Relaxed point defects in CaCdTi2O6 (R3)

Each is one defect in a periodic cell, named by the atoms that it adds and removes. Nearby atoms may have rearranged, and its site needn't be the most stable one. Unless it was free, the lattice is the bulk crystal's, which may come from another functional.

One O vacancy (Ca8Cd8O47Ti16), relaxed in r2SCAN:
79
Lattice="5.2614 9.1131 0 0 -18.2262 0 0 6.0754 -9.9768" pbc="T T T"
Ca 0.028 -3.1 -9.952
O 1.574 -9.347 -9.063
O 1.624 -5.767 -9.075
O 4.156 -4.802 -9.072
O 2.074 -3.074 -9.064
O 4.319 -1.276 -9.058
O 1.615 -0.192 -9.078
O 4.694 1.449 -9.062
O 2.096 6.049 -9.058
O 4.304 7.881 -9.092
O 4.701 10.583 -9.087
O 1.588 3.381 -9.046
O 4.182 4.269 -9.049
Ti 2.654 -1.495 -8.239
Ti 5.252 3.026 -8.204
Ti 2.655 7.593 -8.223
Ti 5.249 12.16 -8.215
Ti 2.623 4.559 -7.771
Ti 0.027 -9.127 -7.715
Ti 2.624 -4.549 -7.701
Ti 0.007 0.005 -7.735
O 1.06 -1.302 -6.87
O 0.584 1.575 -6.853
O 3.27 6.121 -6.864
O 3.618 8.868 -6.858
O 1.074 -10.43 -6.846
O 0.603 -7.566 -6.819
O 3.672 -5.856 -6.832
O 0.965 -4.833 -6.83
O 3.225 -2.989 -6.832
O 3.619 -0.265 -6.843
O 3.665 3.228 -6.839
O 0.968 4.313 -6.836
Cd 5.254 -3.041 -5.951
Cd 2.608 1.503 -6.011
Cd 2.633 -7.587 -5.932
Cd 0.02 -3.043 -5.944
Ca 2.632 -1.487 -5.052
Ca 0.008 3.033 -5.06
Ca 2.648 7.569 -5.089
Ca 5.21 2.992 -5.025
O 1.577 0.355 -4.158
O 1.576 -12.41 -4.095
O 1.658 -8.833 -4.115
O 4.141 -7.814 -4.079
O 2.022 -6.128 -4.062
O 4.274 -4.291 -4.082
O 1.564 -3.263 -4.086
O 4.724 -1.606 -4.117
O 2.098 3.01 -4.118
O 4.284 4.86 -4.092
O 4.696 7.555 -4.12
O 4.16 1.206 -3.918
Ti 0.09 -9.189 -3.251
Ti 5.224 9.117 -3.263
Ti 2.618 -4.556 -3.242
Ti 2.662 4.623 -3.224
Ti 2.537 1.644 -2.83
Ti 2.624 -7.576 -2.704
Ti 5.24 -3.087 -2.731
Ti 0.029 -3.021 -2.733
O 1.043 -13.483 -1.863
O 0.614 -10.593 -1.877
O 3.68 -8.901 -1.865
O 1.04 -4.351 -1.875
O 3.588 -3.262 -1.898
O 0.613 -1.46 -1.905
O 0.948 1.293 -1.89
O 3.251 3.056 -1.853
O 3.592 5.83 -1.877
O 0.94 -7.907 -1.848
O 3.215 -6.022 -1.843
Cd 2.861 -1.027 -1.506
Cd 2.638 -10.62 -0.922
Cd 0.037 -6.088 -0.924
Cd 5.228 -6.087 -0.891
Ca 2.633 -4.378 -0.083
Ca 0.079 -0.071 -0.073
Ca 2.631 4.565 -0.053
